Relaxed surfaces of MgBNBe (P63/mmc)

Miller indices refer to the conventional cell with roughly a = 3.0 Å, c = 17.2 Å. A slab's termination, or an adsorbate's site, needn't be the most stable one. Unless it was free, the lattice is the bulk crystal's, which may come from another functional.

A (0001) slab (4 B, 4 Be, 4 Mg and 4 N atoms), relaxed in r2SCAN:
16
Lattice="2.9992 0 0 -1.4996 2.5973 0 0 0 30.1869" pbc="T T F"
Be 0 1.732 7.243
N 1.5 0.866 7.571
Mg 0 0 9.055
B 1.5 0.866 10.804
B 0 1.732 10.805
Mg 0 0 12.55
N 1.5 0.866 13.977
Be 0 1.732 14.449
Be 1.5 0.866 15.738
N 0 1.732 16.21
Mg 0 0 17.637
B 1.5 0.866 19.382
B 0 1.732 19.383
Mg 0 0 21.132
N 0 1.732 22.616
Be 1.5 0.866 22.944

A (10-12) slab (20 B, 20 Be, 20 Mg and 20 N atoms), relaxed in r2SCAN:
80
Lattice="2.9992 0 0 0 17.9244 0 0 0 28.2236" pbc="T T F"
Mg 0 5.645 7.247
B 1.5 3.725 7.642
B 0 3.407 8.235
N 1.5 6.683 8.553
Mg 1.5 1.527 8.664
Be 0 16.345 8.876
Be 1.5 8.222 9.111
N 0 0.018 9.217
N 1.5 15.616 9.291
Be 0 6.879 9.428
Mg 0 14.047 9.619
Mg 1.5 4.924 9.752
N 0 8.603 9.851
Be 1.5 17.33 9.881
B 0 2.982 10.024
B 1.5 12.151 10.026
B 0 11.859 10.484
B 1.5 2.795 10.847
Mg 1.5 9.882 10.837
N 0 6.014 10.975
Be 1.5 15.567 11.104
Mg 0 0.919 11.227
Be 0 7.742 11.401
N 1.5 17.237 11.639
N 0 14.871 11.748
Be 1.5 6.267 11.904
Mg 1.5 13.29 12.11
Mg 0 4.232 12.209
N 1.5 7.975 12.337
B 0 11.311 12.342
Be 0 16.548 12.299
B 1.5 2.334 12.579
B 1.5 11.073 13.09
B 0 2.097 13.402
N 1.5 5.36 13.421
Mg 0 9.107 13.486
Be 0 14.803 13.513
Mg 1.5 0.178 13.688
Be 1.5 7.066 13.87
N 0 16.482 14.058
N 1.5 14.097 14.165
Be 0 5.589 14.353
Mg 0 12.478 14.535
Mg 1.5 3.548 14.738
Be 1.5 15.777 14.711
N 0 7.296 14.803
B 1.5 10.559 14.822
B 0 1.582 15.134
B 0 10.321 15.645
B 1.5 1.344 15.881
N 0 4.681 15.887
Be 1.5 14.032 15.925
Mg 1.5 8.423 16.015
Mg 0 17.29 16.114
Be 0 6.389 16.32
N 1.5 15.708 16.475
N 0 13.343 16.584
Be 1.5 4.913 16.822
Mg 1.5 11.737 16.996
Be 0 15.012 17.119
N 1.5 6.641 17.249
Mg 0 2.773 17.386
B 0 9.86 17.377
B 1.5 0.796 17.74
B 0 0.504 18.198
B 1.5 9.674 18.2
Be 0 13.25 18.343
N 1.5 4.052 18.373
Mg 0 7.731 18.472
Mg 1.5 16.532 18.604
Be 1.5 5.776 18.795
N 0 14.963 18.933
N 1.5 12.637 19.006
Be 0 4.433 19.113
Be 1.5 14.234 19.347
Mg 0 11.129 19.56
N 0 5.973 19.671
B 1.5 9.248 19.989
B 0 8.931 20.581
Mg 1.5 7.01 20.977

A (10-10) slab (16 B, 16 Be, 16 Mg and 16 N atoms), relaxed in r2SCAN:
64
Lattice="2.9992 0 0 0 17.1551 0 0 0 27.3067" pbc="T T F"
Mg 0 2.606 7.27
N 1.5 1.172 8.235
B 1.5 4.258 8.249
Be 1.5 16.7 8.321
B 0 4.383 8.943
N 0 16.1 8.917
Be 0 0.773 8.994
Mg 1.5 14.709 9.679
Mg 1.5 6.084 9.838
Mg 1.5 2.546 9.9
B 0 12.971 10.617
N 0 1.151 10.74
Be 0 16.567 10.667
B 0 4.305 10.783
N 0 7.352 10.772
Be 0 8.983 10.873
B 1.5 12.826 11.13
N 1.5 9.552 11.476
N 1.5 16.064 11.481
Be 1.5 0.668 11.563
B 1.5 4.255 11.62
Be 1.5 7.792 11.582
Mg 0 11.053 12.064
Mg 0 14.674 12.283
Mg 0 2.51 12.494
Mg 0 5.989 12.47
B 1.5 12.832 13.074
Be 1.5 9.184 13.208
Be 1.5 16.496 13.206
N 1.5 1.087 13.281
N 1.5 7.404 13.298
B 1.5 4.244 13.443
B 0 12.822 13.864
N 0 9.665 14.026
N 0 15.981 14.008
Be 0 0.606 14.099
Be 0 7.919 14.101
B 0 4.255 14.233
Mg 1.5 11.087 14.813
Mg 1.5 14.567 14.836
Mg 1.5 6.096 15.024
Mg 1.5 2.476 15.243
Be 0 9.246 15.744
B 0 12.833 15.686
Be 0 16.369 15.724
N 0 0.975 15.831
N 0 7.487 15.825
B 0 4.249 16.176
Be 1.5 0.405 16.434
B 1.5 12.883 16.524
N 1.5 15.93 16.534
Be 1.5 7.99 16.64
N 1.5 9.728 16.567
B 1.5 4.393 16.689
Mg 0 11.124 17.406
Mg 0 14.661 17.469
Mg 0 6.131 17.628
Be 1.5 9.35 18.313
N 1.5 7.522 18.39
B 1.5 12.96 18.363
Be 0 8.122 18.986
N 0 9.75 19.072
B 0 12.835 19.058
Mg 1.5 11.184 20.037

A (10-11) slab (20 B, 20 Be, 20 Mg and 20 N atoms), relaxed in r2SCAN with the first 45 atoms held:
80
Lattice="2.9992 0 0 1.4996 17.3506 0 0 0 29.8952" pbc="T T F"
N 1.5 8.937 11.393
Be 2.999 15.807 11.558
Mg 2.999 5.188 11.701
N 1.5 0.197 11.821
B 1.5 12.073 11.868
B 1.5 3.333 12.296
N 1.5 15.21 12.343
Mg 2.999 10.218 12.463
Be 1.5 16.951 12.607
N 1.5 6.47 12.771
Be 1.5 8.211 13.035
Mg 2.999 13.669 12.985
B 2.999 3.204 13.152
B 1.5 11.814 13.58
Mg 1.5 1.348 13.747
Be 2.999 6.807 13.698
N 2.999 8.548 13.961
Be 1.5 15.418 14.126
Mg 1.5 4.8 14.269
B 2.999 11.685 14.436
N 1.5 17.159 14.389
B 2.999 2.944 14.864
N 2.999 14.821 14.911
Mg 1.5 9.829 15.031
Be 2.999 16.562 15.175
N 2.999 6.081 15.339
Be 2.999 7.822 15.603
Mg 1.5 13.281 15.553
B 1.5 2.815 15.72
B 2.999 11.425 16.148
Mg 2.999 0.96 16.315
Be 1.5 6.418 16.266
N 1.5 8.159 16.529
Be 2.999 15.029 16.694
Mg 2.999 4.411 16.838
B 1.5 11.296 17.004
N 2.999 16.77 16.957
B 1.5 2.556 17.432
N 1.5 14.432 17.479
Mg 2.999 9.441 17.599
Be 1.5 16.173 17.743
N 1.5 5.692 17.907
Mg 2.999 12.892 18.122
Be 1.5 7.433 18.171
B 2.999 2.426 18.288
B 1.5 4.066 7.495
B 2.999 4.001 7.905
Mg 1.5 1.963 8.595
Mg 1.5 5.764 9.167
N 2.999 0.554 9.326
Be 1.5 16.237 9.262
B 2.999 3.725 9.72
N 2.999 15.597 9.78
Be 1.5 0.029 10.09
N 2.999 6.87 10.273
Mg 1.5 14.039 10.425
B 1.5 3.598 10.542
Be 2.999 8.499 10.707
Mg 2.999 1.746 11.188
Be 1.5 7.169 11.165
B 2.999 12.277 11.231
Be 2.999 5.98 18.794
B 1.5 11.051 18.773
Mg 1.5 0.666 19.027
N 2.999 7.809 19.045
Be 1.5 14.606 19.221
Mg 1.5 3.849 19.533
N 1.5 16.362 19.524
B 2.999 10.966 19.601
N 2.999 14.064 19.975
Be 2.999 15.739 20.032
Mg 1.5 9.032 20.101
N 2.999 5.332 20.453
Be 2.999 7.104 20.656
Mg 1.5 12.674 20.731
Be 1.5 5.788 21.108
B 2.999 10.782 21.44
N 1.5 7.416 21.512
B 1.5 10.556 22.01
Mg 2.999 8.595 22.63

A (20-23) slab (36 B, 36 Be, 36 Mg and 36 N atoms), relaxed in r2SCAN with the first 70 atoms held:
144
Lattice="2.9992 0 0 1.4996 35.1839 0 0 0 28.1108" pbc="T T F"
B 1.5 20.72 11.417
Mg 2.999 1.33 11.453
Be 2.999 16.974 11.454
Mg 1.5 13.674 11.592
B 1.5 29.468 11.628
Be 2.999 33.214 11.591
Be 1.5 6.778 11.802
N 2.999 34.931 11.981
B 2.999 11.78 12.05
N 1.5 23.813 12.12
Mg 2.999 27.574 12.086
Mg 2.999 4.734 12.226
N 1.5 8.495 12.192
B 2.999 20.528 12.261
N 1.5 32.561 12.331
Be 1.5 25.53 12.509
B 1.5 2.84 12.683
Mg 1.5 18.634 12.719
Be 1.5 34.278 12.721
B 1.5 11.588 12.895
Be 2.999 15.334 12.857
Mg 2.999 30.978 12.859
Be 2.999 24.082 13.068
N 2.999 17.051 13.247
B 1.5 29.084 13.317
N 1.5 5.934 13.386
Mg 2.999 9.694 13.352
B 2.999 2.648 13.528
Mg 1.5 22.038 13.492
N 2.999 25.799 13.458
N 1.5 14.682 13.597
Be 1.5 7.65 13.776
B 2.999 20.144 13.95
Mg 1.5 0.755 13.986
Be 1.5 16.399 13.987
Mg 2.999 13.098 14.125
Be 1.5 32.638 14.124
B 2.999 28.892 14.161
Be 2.999 6.203 14.335
N 1.5 34.355 14.514
B 1.5 11.205 14.583
Mg 1.5 26.999 14.619
N 2.999 7.919 14.725
N 2.999 23.238 14.652
Mg 1.5 4.159 14.759
B 1.5 19.953 14.794
N 2.999 31.986 14.863
Be 2.999 24.955 15.042
B 2.999 2.265 15.216
Mg 2.999 18.059 15.252
Be 2.999 33.703 15.253
B 2.999 11.013 15.427
Be 1.5 14.759 15.39
Mg 1.5 30.403 15.392
Be 1.5 23.507 15.601
N 1.5 16.476 15.78
B 2.999 28.509 15.85
N 2.999 5.358 15.919
Mg 1.5 9.119 15.885
Mg 2.999 21.463 16.025
N 1.5 25.224 15.991
B 1.5 2.073 16.061
N 2.999 14.106 16.13
Be 2.999 7.075 16.309
Mg 2.999 0.179 16.518
Be 2.999 15.823 16.52
B 1.5 19.569 16.483
Mg 1.5 12.523 16.658
B 1.5 28.317 16.694
Be 2.999 32.063 16.657
Mg 2.999 5.852 7.241
B 1.5 3.894 7.72
B 2.999 3.619 8.295
N 1.5 6.942 8.457
Mg 1.5 23.247 8.504
Mg 1.5 1.726 8.86
Be 1.5 8.525 8.95
B 2.999 21.259 9.031
Be 2.999 7.204 9.339
Be 1.5 33.791 9.337
N 2.999 0.258 9.517
B 1.5 21.003 9.602
N 2.999 8.91 9.676
N 2.999 24.361 9.695
Mg 1.5 5.261 9.754
B 1.5 12.281 9.753
N 2.999 33.115 9.808
B 2.999 3.322 10.109
Mg 2.999 19.05 10.141
B 2.999 12.183 10.182
Be 2.999 25.948 10.239
Be 2.999 34.88 10.233
Mg 1.5 31.527 10.334
Be 1.5 15.918 10.597
Be 1.5 24.606 10.566
Mg 1.5 10.193 10.687
N 1.5 17.597 10.76
B 1.5 3.191 10.939
N 2.999 6.434 10.918
Mg 2.999 22.649 11.012
N 1.5 26.317 10.96
B 2.999 29.714 11.008
N 2.999 15.291 11.114
Be 2.999 8.192 11.273
Be 1.5 5.643 16.835
N 2.999 33.776 17.034
B 2.999 19.32 17.107
Mg 2.999 26.417 17.14
N 1.5 7.404 17.197
B 2.999 10.65 17.173
N 1.5 22.726 17.158
N 1.5 31.415 17.352
Mg 2.999 3.598 17.458
Be 1.5 24.441 17.559
Be 1.5 33.126 17.739
Mg 1.5 17.5 17.78
Be 2.999 14.152 17.876
Be 2.999 23.092 17.884
Mg 2.999 29.816 17.906
B 1.5 1.682 17.957
B 1.5 10.517 18.002
N 2.999 15.912 18.306
N 1.5 4.906 18.439
Mg 2.999 8.582 18.359
B 1.5 27.931 18.432
B 2.999 1.435 18.467
N 2.999 24.677 18.451
N 1.5 13.583 18.596
Be 1.5 6.633 18.771
Be 1.5 15.236 18.777
Be 1.5 31.426 19.12
Mg 2.999 34.746 19.063
Be 2.999 5.308 19.16
Mg 2.999 12.118 19.25
B 2.999 27.757 19.194
Mg 1.5 25.833 19.619
N 1.5 33.202 19.556
N 2.999 6.887 19.65
B 1.5 10.214 19.82
N 2.999 30.864 19.816
Be 2.999 32.502 20.026
B 2.999 9.94 20.395
Mg 1.5 29.26 20.413
Mg 1.5 7.989 20.87
